Relaxed crystal structures

GeV2S5 (R-3m), relaxed in r2SCAN+rVV10:
{"group": "R-3m", "cell": {"a": 3.435, "c": 43.533}, "sites": [["Ge", "3a", 0, 0, 0], ["V", "6c", "-1/3", "1/3", 0.129], ["S", "3b", 0, 0, 0.5], ["S", "6c", "-1/3", "1/3", 0.2325], ["S", "6c", "1/3", "-1/3", 0.3018]]}

GeV2S5 (P-1), relaxed in r2SCAN+rVV10:
{"group": "P-1", "cell": {"a": 9.058, "b": 9.88, "c": 6.981, "alpha": 89.96, "beta": 100.7, "gamma": 105.72}, "sites": [["V", "2i", 0.2961, 0.6989, 0.45], ["V", "2i", 0.3064, 0.7034, 0.9528], ["V", "2i", 0.086, 0.3932, 0.6404], ["V", "2i", 0.0925, 0.9028, 0.1504], ["Ge", "2i", 0.2992, 0.0667, 0.7042], ["Ge", "2i", 0.2958, 0.332, 0.1903], ["S", "2i", 0.0849, 0.1459, 0.1549], ["S", "2i", 0.1035, 0.659, 0.1533], ["S", "2i", 0.2996, 0.4598, 0.9265], ["S", "2i", 0.3069, 0.9451, 0.9745], ["S", "2i", 0.0856, 0.1448, 0.6384], ["S", "2i", 0.1032, 0.6442, 0.6547], ["S", "2i", 0.3011, 0.4576, 0.4615], ["S", "2i", 0.3071, 0.9426, 0.4396], ["S", "2i", 0.5027, 0.2421, 0.25], ["S", "2i", 0.5017, 0.2625, 0.7484]]}

GeV2S5 (P-4m2), relaxed in r2SCAN+rVV10:
{"group": "P-4m2", "cell": {"a": 6.905, "c": 24.814}, "sites": [["V", "4k", 0.219, 0.5, 0.749], ["V", "4j", 0.2847, 0, 0.9437], ["V", "4k", 0.2157, 0.5, 0.1393], ["V", "4j", 0.2737, 0, 0.332], ["Ge", "2g", 0, 0.5, 0.9028], ["Ge", "2g", 0, 0.5, 0.2935], ["Ge", "4i", 0.255, 0.255, 0.5], ["S", "4k", 0.2479, 0.5, 0.6568], ["S", "4j", 0.233, 0, 0.6547], ["S", "4j", 0.2462, 0, 0.8526], ["S", "4k", 0.2684, 0.5, 0.8505], ["S", "4k", 0.2539, 0.5, 0.048], ["S", "4j", 0.2309, 0, 0.0452], ["S", "4j", 0.2466, 0, 0.2422], ["S", "4k", 0.2687, 0.5, 0.2407], ["S", "4j", 0.2486, 0, 0.4438], ["S", "4k", 0.2482, 0.5, 0.4425]]}

GeV4S8 (F-43m), relaxed in r2SCAN+rVV10:
{"group": "F-43m", "cell": {"a": 9.735}, "sites": [["Ge", "4a", 0, 0, 0], ["V", "16e", 0.6071, 0.6071, 0.6071], ["S", "16e", 0.3728, 0.3728, 0.3728], ["S", "16e", 0.8657, 0.8657, 0.8657]]}

GeV2S5 (C222), relaxed in r2SCAN+rVV10:
{"group": "C222", "cell": {"a": 9.788, "b": 9.867, "c": 24.548}, "sites": [["V", "8l", 0.3578, 0.1418, 0.7469], ["V", "8l", 0.144, 0.8557, 0.9443], ["V", "8l", 0.3561, 0.1442, 0.143], ["V", "8l", 0.1218, 0.8845, 0.3532], ["Ge", "4k", 0.25, 0.25, 0.9015], ["Ge", "4k", 0.25, 0.25, 0.2957], ["Ge", "4f", 0.2425, 0, 0.5], ["Ge", "4j", 0, 0.5, 0.4045], ["S", "8l", 0.3689, 0.1355, 0.6497], ["S", "8l", 0.1239, 0.8751, 0.6474], ["S", "8l", 0.1241, 0.8745, 0.8495], ["S", "8l", 0.3829, 0.1162, 0.8484], ["S", "8l", 0.3757, 0.1258, 0.0483], ["S", "8l", 0.1158, 0.8853, 0.0462], ["S", "8l", 0.1241, 0.8746, 0.2523], ["S", "8l", 0.3849, 0.1137, 0.2441], ["S", "8l", 0.1176, 0.8669, 0.4477], ["S", "8l", 0.3732, 0.141, 0.4504]]}

GeV2S5 (C2/m), relaxed in r2SCAN+rVV10:
{"group": "C2/m", "cell": {"a": 12.142, "b": 6.755, "c": 8.998, "beta": 102.46}, "sites": [["V", "2a", 0, 0, 0], ["V", "2b", 0, 0.5, 0], ["V", "4e", 0.25, 0.25, 0], ["Ge", "4i", 0.9728, 0, 0.3357], ["S", "8j", 0.9385, 0.2502, 0.1668], ["S", "4i", 0.1885, 0, 0.1521], ["S", "4i", 0.6872, 0, 0.1484], ["S", "4i", 0.1391, 0, 0.4964]]}

GeV2S5 (C2), relaxed in r2SCAN+rVV10:
{"group": "C2", "cell": {"a": 9.845, "b": 9.784, "c": 27.538, "beta": 95.39}, "sites": [["V", "4c", 0.3098, 0.1264, 0.773], ["V", "4c", 0.0717, 0.3643, 0.772], ["V", "4c", 0.1274, 0.8523, 0.9495], ["V", "4c", 0.8466, 0.1405, 0.9496], ["V", "4c", 0.3924, 0.1406, 0.1251], ["V", "4c", 0.1736, 0.3521, 0.1253], ["V", "4c", 0.2037, 0.8687, 0.2956], ["V", "4c", 0.9494, 0.123, 0.2962], ["Ge", "4c", 0.2265, 0.247, 0.9116], ["Ge", "4c", 0.3182, 0.2439, 0.2666], ["Ge", "4c", 0.1055, -0.0142, 0.454], ["Ge", "4c", 0.3615, 0.7347, 0.4568], ["S", "4c", 0.2859, 0.1292, 0.6895], ["S", "4c", 0.0546, 0.3619, 0.6883], ["S", "4c", 0.0365, 0.8763, 0.6869], ["S", "4c", 0.8002, 0.1145, 0.6851], ["S", "4c", 0.0884, 0.8721, 0.8671], ["S", "4c", 0.8417, 0.1205, 0.8672], ["S", "4c", 0.3511, 0.1101, 0.8659], ["S", "4c", 0.0781, 0.383, 0.8652], ["S", "4c", 0.3873, 0.121, 0.0426], ["S", "4c", 0.1348, 0.3721, 0.0427], ["S", "4c", 0.1262, 0.8814, 0.0412], ["S", "4c", 0.8954, 0.1119, 0.0413], ["S", "4c", 0.1854, 0.8676, 0.2154], ["S", "4c", 0.9272, 0.124, 0.2157], ["S", "4c", 0.4375, 0.1142, 0.2172], ["S", "4c", 0.1746, 0.3758, 0.2174], ["S", "4c", 0.2163, 0.8522, 0.4057], ["S", "4c", 0.9515, 0.0961, 0.4039], ["S", "4c", 0.2604, 0.1181, 0.4933], ["S", "2b", 0, 0.8435, 0.5], ["S", "2b", 0, 0.3776, 0.5]]}

GeV2S5 (P-4m2), relaxed in r2SCAN+rVV10:
{"group": "P-4m2", "cell": {"a": 6.941, "c": 24.984}, "sites": [["V", "4k", 0.2374, 0.5, 0.7501], ["V", "4j", 0.2844, 0, 0.9449], ["V", "4k", 0.2153, 0.5, 0.1371], ["V", "4j", 0.2545, 0, 0.3254], ["Ge", "2g", 0, 0.5, 0.9029], ["Ge", "2g", 0, 0.5, 0.2913], ["Ge", "1d", 0, 0, 0.5], ["Ge", "1c", 0.5, 0.5, 0.5], ["Ge", "2g", 0, 0.5, 0.4994], ["S", "4k", 0.2324, 0.5, 0.6583], ["S", "4j", 0.2372, 0, 0.6569], ["S", "4j", 0.2477, 0, 0.8544], ["S", "4k", 0.2725, 0.5, 0.8525], ["S", "4k", 0.2517, 0.5, 0.0465], ["S", "4j", 0.2305, 0, 0.0453], ["S", "4j", 0.2574, 0, 0.237], ["S", "4k", 0.2632, 0.5, 0.2379], ["S", "4j", 0.2494, 0, 0.4437], ["S", "4k", 0.2498, 0.5, 0.4437]]}

GeV2S5 (P-1), relaxed in r2SCAN+rVV10:
{"group": "P-1", "cell": {"a": 6.396, "b": 5.664, "c": 17.3, "alpha": 89.52, "beta": 84.36, "gamma": 89.97}, "sites": [["Ge", "2i", 0.0445, 0.1935, 0.0751], ["Ge", "2i", 0.5515, 0.7986, 0.0736], ["S", "2i", 0.9453, 0.7801, 0.065], ["S", "2i", 0.4387, 0.2119, 0.0664], ["V", "2i", 0.0379, 0.3506, 0.3281], ["V", "2i", 0.5512, 0.35, 0.3279], ["V", "2i", 0.2966, 0.8101, 0.3298], ["V", "2i", 0.7975, 0.8454, 0.3248], ["S", "2i", 0.0717, 0.0086, 0.2461], ["S", "2i", 0.5649, 0.0058, 0.2459], ["S", "2i", 0.3175, 0.5072, 0.2425], ["S", "2i", 0.8177, 0.5082, 0.2422], ["S", "2i", 0.0207, 0.6672, 0.4126], ["S", "2i", 0.5261, 0.6666, 0.4126], ["S", "2i", 0.2748, 0.1628, 0.4057], ["S", "2i", 0.7735, 0.1674, 0.4107]]}

GeV2S5 (P21/m), relaxed in r2SCAN+rVV10:
{"group": "P2_1/m", "cell": {"a": 6.139, "b": 3.514, "c": 14.505, "beta": 98.68}, "sites": [["Ge", "2e", 0.1889, 0.25, 0.2372], ["V", "2e", 0.5884, 0.25, 0.5816], ["V", "2e", 0.7012, 0.25, 0.0008], ["S", "2e", 0.111, 0.25, 0.0814], ["S", "2e", 0.2468, 0.25, 0.4967], ["S", "2e", 0.3804, 0.25, 0.8984], ["S", "2e", 0.5245, 0.25, 0.3101], ["S", "2e", 0.9688, 0.25, 0.6994]]}
